Relaxed surfaces of AgTi2Cd (P4mm)

Miller indices refer to the conventional cell with roughly a = 2.9 Å, c = 8.4 Å. A slab's termination, or an adsorbate's site, needn't be the most stable one. Unless it was free, the lattice is the bulk crystal's, which may come from another functional.

A (001) slab (2 Ag, 2 Cd and 4 Ti atoms), relaxed in r2SCAN with the first 4 atoms held:
8
Lattice="2.9713 0 0 0 2.9713 0 0 0 28.8356" pbc="T T F"
Ag 0 0 6.109
Ti 1.486 1.486 8.067
Ti 0 0 9.936
Cd 1.486 1.486 12.138
Ag 0 0 14.208
Ti 1.486 1.486 16.171
Ti 0 0 18.037
Cd 1.486 1.486 20.159

A (001) slab with F added as an adsorbate (10 Ag, 10 Cd, 1 F and 20 Ti atoms), relaxed in r2SCAN with the first 20 atoms held:
41
Lattice="2.9713 5.9426 0 -5.9426 2.9713 0 0 0 28.8356" pbc="T T F"
Ag 0 0 6.109
Ag -2.971 2.971 6.109
Ag 0 2.971 6.109
Ag -2.971 5.943 6.109
Ag 0 5.943 6.109
Ti -1.486 1.486 8.067
Ti -4.457 4.457 8.067
Ti -1.486 4.457 8.067
Ti 1.486 4.457 8.067
Ti -1.486 7.428 8.067
Ti 0 0 9.936
Ti -2.971 2.971 9.936
Ti 0 2.971 9.936
Ti -2.971 5.943 9.936
Ti 0 5.943 9.936
Cd -1.486 1.486 12.138
Cd -4.457 4.457 12.138
Cd -1.486 4.457 12.138
Cd 1.486 4.457 12.138
Cd -1.486 7.428 12.138
Ag 0 0 14.201
Ag -2.968 2.961 14.205
Ag -0.007 2.97 14.209
Ag -2.965 5.944 14.209
Ag -0.003 5.952 14.205
Ti -4.467 4.435 16.137
Ti 1.495 4.479 16.137
Ti -1.503 1.483 16.215
Ti -1.486 4.457 16.163
Ti -1.468 7.431 16.215
Ti 0.047 2.967 17.986
Ti -3.019 5.947 17.986
Ti 0 0 18.083
Ti -2.974 3.063 18.055
Ti 0.003 5.851 18.055
Cd -1.507 1.534 20.081
Cd -1.486 4.457 20.11
Cd -1.465 7.38 20.081
Cd -4.472 4.392 20.273
Cd 1.501 4.521 20.273
F 1.486 2.971 21.835

A (001) slab with F added as an adsorbate (10 Ag, 10 Cd, 1 F and 20 Ti atoms), relaxed in r2SCAN with the first 20 atoms held:
41
Lattice="2.9713 5.9426 0 -5.9426 2.9713 0 0 0 28.8356" pbc="T T F"
Ag 0 0 6.109
Ag -2.971 2.971 6.109
Ag 0 2.971 6.109
Ag -2.971 5.943 6.109
Ag 0 5.943 6.109
Ti -1.486 1.486 8.067
Ti -4.457 4.457 8.067
Ti -1.486 4.457 8.067
Ti 1.486 4.457 8.067
Ti -1.486 7.428 8.067
Ti 0 0 9.936
Ti -2.971 2.971 9.936
Ti 0 2.971 9.936
Ti -2.971 5.943 9.936
Ti 0 5.943 9.936
Cd -1.486 1.486 12.138
Cd -4.457 4.457 12.138
Cd -1.486 4.457 12.138
Cd 1.486 4.457 12.138
Cd -1.486 7.428 12.138
Ag 0 0 14.213
Ag -2.968 2.976 14.206
Ag -0.005 2.975 14.206
Ag -2.966 5.939 14.206
Ag -0.004 5.938 14.206
Ti -1.492 1.506 16.163
Ti -4.436 4.463 16.163
Ti -1.486 4.457 16.237
Ti 1.465 4.451 16.163
Ti -1.479 7.408 16.163
Ti 0 0 17.958
Ti -3.02 2.94 18.062
Ti 0.031 2.922 18.062
Ti -3.002 5.992 18.062
Ti 0.049 5.974 18.062
Cd -1.486 4.457 20.121
Cd -1.478 1.514 20.207
Cd -4.429 4.449 20.207
Cd 1.458 4.464 20.207
Cd -1.493 7.4 20.207
F 0 0 21.549

A (001) slab with F added as an adsorbate (10 Ag, 10 Cd, 1 F and 20 Ti atoms), relaxed in r2SCAN with the first 20 atoms held:
41
Lattice="2.9713 5.9426 0 -5.9426 2.9713 0 0 0 28.8356" pbc="T T F"
Ag 0 0 6.109
Ag -2.971 2.971 6.109
Ag 0 2.971 6.109
Ag -2.971 5.943 6.109
Ag 0 5.943 6.109
Ti -1.486 1.486 8.067
Ti -4.457 4.457 8.067
Ti -1.486 4.457 8.067
Ti 1.486 4.457 8.067
Ti -1.486 7.428 8.067
Ti 0 0 9.936
Ti -2.971 2.971 9.936
Ti 0 2.971 9.936
Ti -2.971 5.943 9.936
Ti 0 5.943 9.936
Cd -1.486 1.486 12.138
Cd -4.457 4.457 12.138
Cd -1.486 4.457 12.138
Cd 1.486 4.457 12.138
Cd -1.486 7.428 12.138
Ag -2.968 2.966 14.206
Ag -0.003 2.976 14.206
Ag -2.966 5.946 14.206
Ag 0 5.943 14.205
Ag 2.966 5.94 14.206
Ti -4.457 4.457 16.132
Ti -1.495 1.485 16.183
Ti -1.476 4.458 16.183
Ti 1.485 4.466 16.183
Ti -1.485 7.419 16.183
Ti 0.023 2.926 18.032
Ti -5.897 2.994 18.032
Ti -2.994 3.017 18.032
Ti -3.017 5.92 18.032
Ti 0 5.943 18.042
Cd -1.517 1.502 20.124
Cd -1.454 4.441 20.124
Cd 1.502 4.488 20.124
Cd -1.502 7.397 20.124
Cd -4.457 4.457 20.299
F -4.457 4.457 22.33
